Relaxed structures from a DFT study of Na on Ga's site in GaAl7N8 (Cm)

They can include metastable forms and reference structures, such as a clean host or a free molecule. Learned potentials proposed many of the starting structures, and made any amorphous part.

A periodic cell (Al28Ga3N32Na, charge +1, net moment 3 μB), relaxed in HSE06:
64
Lattice="-5.0094 -6.2314 -5.3961 5.0094 -6.2314 5.3961 -5.0098 -6.2314 5.3975" pbc="T T T"
Al -5.028 -7.8 -2.636
N -4.378 -9.36 -1.824
Al -2.489 -9.345 -1.8
N -4.418 -6.23 -1.802
Al -2.509 -6.23 -1.8
Al -2.49 -3.114 -1.8
Al -4.98 -12.461 0.003
Ga -5.01 -9.352 -0.008
N -6.951 -9.339 -0.007
N -1.908 -9.344 0.002
Al -0.02 -9.296 -0.022
Al -5.003 -6.23 0.003
N -1.957 -6.229 0
Ga -0.012 -6.23 -0.008
Al -0.02 -3.164 -0.022
N -1.908 -3.115 0.001
Al -7.446 -10.889 0.921
N -4.415 -10.924 0.933
Al -2.52 -10.875 0.922
N -4.391 -7.764 0.9
Al -2.499 -7.787 0.903
N 0.621 -7.804 0.914
Al -2.499 -4.672 0.903
N 0.621 -4.655 0.914
N 0.691 -10.667 1.04
N 0.692 -1.794 1.041
N -6.894 -14.015 2.718
Al -5.001 -14.009 2.714
N -1.906 -14.024 2.707
N -6.894 -10.908 2.718
Al -5.001 -10.914 2.713
N -1.906 -10.897 2.707
Al -5.032 -7.842 2.652
N -1.881 -7.806 2.691
Al 0.012 -7.798 2.689
N -1.881 -4.654 2.691
Al 0.011 -4.662 2.689
Al -0.019 -10.891 2.76
N -4.291 -6.23 3.287
N -4.417 -15.58 3.596
Al -2.51 -15.582 3.594
N -4.38 -12.461 3.566
Al -2.489 -12.461 3.6
N -4.417 -9.342 3.596
Al -2.51 -9.34 3.595
N 0.631 -9.331 3.572
Al -2.399 -6.23 3.566
N 0.569 -6.23 3.581
Al 2.472 -6.23 3.559
N -1.895 -12.461 5.397
N -1.942 -9.352 5.389
Ga 0 -9.339 5.388
Na -4.935 -6.231 5.369
N -1.924 -6.23 5.396
N 2.863 -6.229 5.394
Al -2.498 -14.013 6.289
Al -2.498 -10.909 6.289
N 0.618 -10.927 6.296
Al -2.436 -7.802 6.317
N 0.594 -7.767 6.329
Al 2.489 -7.815 6.318
Al -0.023 -10.849 8.048
N -1.905 -14.017 8.091
N -1.905 -10.905 8.091

A periodic cell (Al28Ga3N32Na, charge -2), relaxed in DD-RSH-CAM:
64
Lattice="-5.0094 -6.2314 -5.3961 5.0094 -6.2314 5.3961 -5.0098 -6.2314 5.3975" pbc="T T T"
Al -4.985 -7.815 -2.704
N -4.376 -9.375 -1.81
Al -2.483 -9.349 -1.8
N -4.415 -6.23 -1.797
Al -2.515 -6.23 -1.804
Al -2.483 -3.11 -1.8
Al -4.956 -12.461 0.004
Ga -5.019 -9.358 -0.002
Al 0.02 -9.354 0.027
N -6.958 -9.337 -0.014
N -1.903 -9.347 0.002
Al -4.997 -6.23 0.001
N -1.967 -6.23 0.003
Ga -0.009 -6.229 -0.011
N -1.903 -3.113 0.001
Al 0.02 -3.106 0.026
Al -7.525 -10.896 0.916
Al -2.511 -10.918 0.896
N -4.394 -7.777 0.884
Al -2.505 -7.799 0.905
N 0.618 -7.787 0.901
Al -2.505 -4.66 0.905
N 0.619 -4.671 0.901
N -4.421 -10.915 0.95
N 0.692 -10.693 1.029
N 0.692 -1.767 1.029
N -6.891 -14.011 2.726
Al -5.005 -14.026 2.716
N -1.895 -14.023 2.704
N -6.891 -10.911 2.726
Al -5.005 -10.897 2.716
N -1.895 -10.9 2.705
Al 0.024 -10.876 2.691
Al -4.987 -7.765 2.681
N -1.877 -7.811 2.688
Al 0.011 -7.793 2.682
Al 0.011 -4.668 2.681
N -1.877 -4.648 2.688
N -4.298 -6.23 3.333
N -4.41 -15.582 3.6
Al -2.507 -15.577 3.587
N -4.371 -12.461 3.555
Al -2.469 -12.461 3.59
N -4.41 -9.34 3.6
Al -2.508 -9.345 3.588
N 0.633 -9.317 3.586
Al -2.492 -6.229 3.572
N 0.564 -6.23 3.561
Al 2.482 -6.23 3.601
N -1.897 -12.461 5.398
N -1.949 -9.354 5.382
Ga -0.01 -9.333 5.394
Na -4.998 -6.23 5.386
N -1.893 -6.23 5.396
N 2.814 -6.23 5.387
Al -2.502 -14.02 6.297
Al -2.501 -10.902 6.297
N 0.615 -10.915 6.28
Al -2.515 -7.794 6.312
N 0.588 -7.775 6.346
Al 2.498 -7.773 6.292
N -1.898 -14.018 8.087
N -1.898 -10.904 8.088
Al 0.023 -10.926 8.078

A periodic cell (Al28Ga3N32Na, charge -1, net moment 1 μB), relaxed in DD-RSH-CAM:
64
Lattice="-5.0094 -6.2314 -5.3961 5.0094 -6.2314 5.3961 -5.0098 -6.2314 5.3975" pbc="T T T"
Al -4.993 -7.829 -2.703
Al -7.515 -9.353 -1.816
N -4.381 -9.379 -1.81
Al -2.492 -9.358 -1.814
N -4.415 -6.243 -1.8
Al -2.51 -6.242 -1.804
Al -2.469 -3.104 -1.794
Na -9.991 -12.433 0.003
N -2.173 -12.448 -0.001
Ga -5.015 -9.352 -0.005
N -1.912 -9.353 -0.001
N -6.965 -9.341 -0.009
Al -4.998 -6.238 0.006
N -1.961 -6.237 -0.001
N -1.899 -3.113 0.001
Al 0.021 -3.106 0.026
Al -7.405 -10.912 0.909
N -4.443 -10.92 0.948
Al -2.544 -10.917 0.897
N -4.397 -7.779 0.89
Al -2.512 -7.796 0.907
N 0.623 -7.823 0.907
Al -2.501 -4.663 0.9
N 0.619 -4.679 0.904
N 0.686 -1.75 1.026
N 0.722 -10.628 1.065
N -6.891 -14.018 2.721
Al -5.006 -14.024 2.695
N -1.899 -14.03 2.704
N -6.898 -10.911 2.724
Al -5.003 -10.9 2.723
N -1.906 -10.905 2.7
Al -4.989 -7.763 2.691
N -1.88 -7.815 2.686
Al 0.004 -7.79 2.686
N -1.878 -4.654 2.684
Al 0.01 -4.675 2.683
Al -0.023 -10.903 2.781
N -4.306 -6.222 3.349
N -4.412 -15.587 3.584
N -4.379 -12.47 3.555
Al -2.482 -12.475 3.59
N -4.416 -9.343 3.6
Al -2.519 -9.342 3.591
N 0.64 -9.333 3.554
Al -2.495 -6.231 3.56
N 0.57 -6.238 3.563
Al 2.49 -6.227 3.603
Al -5.038 -15.522 5.35
Ga -5.018 -12.464 5.387
N -1.898 -12.467 5.392
N -1.942 -9.36 5.376
Ga -0.005 -9.339 5.389
N -1.905 -6.242 5.39
Al 0.053 -6.238 5.392
Al -2.49 -14.015 6.301
Al -2.502 -10.908 6.292
N 0.618 -10.92 6.269
Al -2.515 -7.811 6.311
N 0.595 -7.779 6.328
Al 2.506 -7.773 6.289
N -1.897 -14.017 8.089
N -1.898 -10.908 8.08
Al 0.017 -10.93 8.06

A periodic cell (Al28Ga3N32Na, net moment 2 μB), relaxed in DD-RSH-CAM:
64
Lattice="-5.0094 -6.2314 -5.3961 5.0094 -6.2314 5.3961 -5.0098 -6.2314 5.3975" pbc="T T T"
Al -5.02 -7.793 -2.607
Al -7.526 -9.36 -1.795
N -4.366 -9.362 -1.837
Al -2.469 -9.346 -1.798
N -4.414 -6.22 -1.8
Al -2.508 -6.218 -1.804
Al -2.491 -3.11 -1.821
N -6.932 -12.457 0
Al -5.015 -12.451 -0.006
Ga -5.011 -9.356 -0.009
N -6.948 -9.346 -0.013
N -1.892 -9.338 -0.001
Al -4.99 -6.223 0.008
N -1.954 -6.221 -0.003
N -1.899 -3.105 -0.006
Al -7.547 -10.887 0.917
N -4.394 -10.934 0.919
Al -2.505 -10.835 0.943
N -4.389 -7.779 0.875
Al -2.499 -7.784 0.9
N 0.622 -7.783 0.91
Al -2.507 -4.673 0.905
N 0.627 -4.644 0.913
N 0.652 -10.734 1.016
N 0.713 -1.833 1.066
N -6.887 -14.009 2.72
Al -4.996 -14.015 2.726
N -1.896 -14.02 2.705
N -6.888 -10.906 2.71
Al -5.002 -10.907 2.695
N -1.895 -10.89 2.717
Al 0.021 -10.865 2.703
Al -4.988 -7.767 2.66
N -1.88 -7.796 2.69
Al 0.009 -7.797 2.685
N -1.88 -4.654 2.688
Al 0.005 -4.664 2.689
N -4.332 -6.238 3.364
Al 2.478 -6.229 3.513
N -4.412 -15.575 3.595
N -4.374 -12.453 3.558
Al -2.482 -12.448 3.602
N -4.412 -9.341 3.581
Al -2.503 -9.329 3.593
N 0.635 -9.315 3.587
Al -2.514 -6.228 3.564
N 0.584 -6.226 3.584
Al -4.981 -15.58 5.421
Ga -5.012 -12.463 5.389
N -1.891 -12.461 5.399
Al -5.023 -9.411 5.35
N -1.941 -9.346 5.391
Ga 0.003 -9.342 5.387
Na -4.988 -6.281 5.402
N 2.789 -6.232 5.396
Al -2.5 -14.024 6.285
Al -2.486 -10.904 6.29
N 0.618 -10.91 6.289
Al -2.407 -7.789 6.313
Al 2.462 -7.849 6.34
N 0.588 -7.749 6.329
N -1.895 -14.017 8.08
N -1.895 -10.901 8.086
Al 0.025 -10.92 8.083

A periodic cell (Al28Ga3N32Na, charge +2), relaxed in DD-RSH-CAM:
64
Lattice="-5.0094 -6.2314 -5.3961 5.0094 -6.2314 5.3961 -5.0098 -6.2314 5.3975" pbc="T T T"
N -3.983 -6.861 -4.022
N -3.972 -5.611 -4.011
Al -5.047 -7.703 -2.508
N -4.4 -9.322 -1.886
Al -7.525 -9.36 -1.815
Al -2.517 -9.362 -1.849
Al -2.522 -6.233 -1.731
N -4.436 -6.235 -1.574
N -7.016 -9.379 -0.005
N -1.93 -9.363 -0.011
Ga -5.041 -9.329 -0.031
N -1.937 -6.233 0.04
Ga 0.001 -6.224 0.012
N -1.93 -3.103 -0.012
Al -7.216 -11.008 0.872
N -4.475 -10.882 0.921
Al -2.594 -10.906 0.907
N -4.427 -7.804 0.911
Al -2.557 -7.782 0.93
N 0.609 -7.842 0.899
Al -2.553 -4.68 0.926
N 0.609 -4.608 0.9
N -6.899 -14.001 2.732
Al -5.004 -14.001 2.673
N -1.895 -14.01 2.686
N -6.899 -10.927 2.735
Al -5.006 -10.924 2.681
N -1.894 -10.918 2.685
Al -5 -7.765 2.684
N -1.898 -7.831 2.673
Al -0.034 -7.812 2.667
Al -0.035 -4.65 2.668
N -1.899 -4.633 2.672
Al -0.035 -10.994 2.893
N -4.282 -6.229 3.337
N 0.561 -6.231 3.45
N 0.61 -9.372 3.507
Al 2.493 -9.335 3.549
Al -2.462 -6.232 3.54
Al 2.428 -6.235 3.523
N -4.422 -15.573 3.575
N -4.393 -12.464 3.563
Al -2.509 -12.464 3.608
N -4.42 -9.354 3.575
Al -2.515 -9.335 3.581
Na 4.702 -6.085 5.136
Al -5.164 -15.262 5.188
Al -5.158 -9.636 5.194
N -1.693 -6.233 5.285
Al 0.236 -6.233 5.312
N -1.944 -12.463 5.416
Ga -0.029 -9.362 5.362
N -2.003 -9.318 5.39
N 2.615 -6.229 5.364
Al -0.039 -12.465 5.535
Al -2.505 -14.039 6.302
Al -2.505 -10.887 6.303
N 0.586 -10.891 6.297
N 0.543 -7.813 6.315
Al 2.43 -7.786 6.297
Al -2.215 -7.69 6.265
N -1.904 -14.026 8.083
N -1.9 -10.904 8.084
Al 0.014 -10.926 8.063

A periodic cell (Al28Ga3N32Na, charge +1, net moment 3 μB), relaxed in DD-RSH-CAM:
64
Lattice="-5.0094 -6.2314 -5.3961 5.0094 -6.2314 5.3961 -5.0098 -6.2314 5.3975" pbc="T T T"
Al -5.042 -7.803 -2.621
N -4.378 -9.357 -1.829
Al -2.49 -9.346 -1.801
N -4.422 -6.23 -1.806
Al -2.509 -6.23 -1.8
Al -2.491 -3.113 -1.8
Al -4.969 -12.461 0.002
Ga -5.004 -9.351 -0.006
N -6.947 -9.335 -0.009
N -1.909 -9.347 0
Al -0.027 -9.28 -0.028
Al -5.002 -6.23 0.006
N -1.958 -6.229 0
Ga -0.01 -6.23 -0.007
Al -0.027 -3.179 -0.027
N -1.909 -3.113 0
Al -7.421 -10.881 0.923
N -4.427 -10.923 0.931
Al -2.52 -10.911 0.9
N -4.392 -7.763 0.901
Al -2.502 -7.79 0.901
N 0.618 -7.805 0.913
Al -2.503 -4.669 0.902
N 0.617 -4.656 0.914
N 0.701 -10.646 1.055
N 0.7 -1.814 1.056
Al -5.041 -7.846 2.646
N -6.89 -14.015 2.719
Al -4.997 -14.005 2.71
N -1.911 -14.021 2.705
N -6.891 -10.907 2.721
Al -4.998 -10.916 2.709
N -1.911 -10.9 2.706
N -1.881 -7.809 2.689
Al 0.012 -7.795 2.688
N -1.882 -4.652 2.689
Al 0.011 -4.663 2.689
Al -0.033 -10.888 2.774
N -4.29 -6.23 3.277
N -4.421 -15.582 3.595
Al -2.512 -15.58 3.592
N -4.381 -12.46 3.567
Al -2.493 -12.461 3.603
N -4.421 -9.341 3.596
Al -2.513 -9.342 3.593
N 0.63 -9.334 3.566
Al -2.388 -6.231 3.559
N 0.557 -6.229 3.579
Al 2.476 -6.23 3.6
N -1.894 -12.461 5.4
N -1.937 -9.356 5.387
Ga 0.006 -9.34 5.389
Na -4.906 -6.23 5.378
N -1.949 -6.23 5.397
N 2.903 -6.23 5.392
Al -2.502 -14.012 6.291
Al -2.503 -10.91 6.291
N 0.616 -10.928 6.297
Al -2.413 -7.81 6.318
N 0.581 -7.768 6.328
Al 2.488 -7.78 6.296
Al -0.033 -10.846 8.043
N -1.909 -14.018 8.091
N -1.91 -10.905 8.091
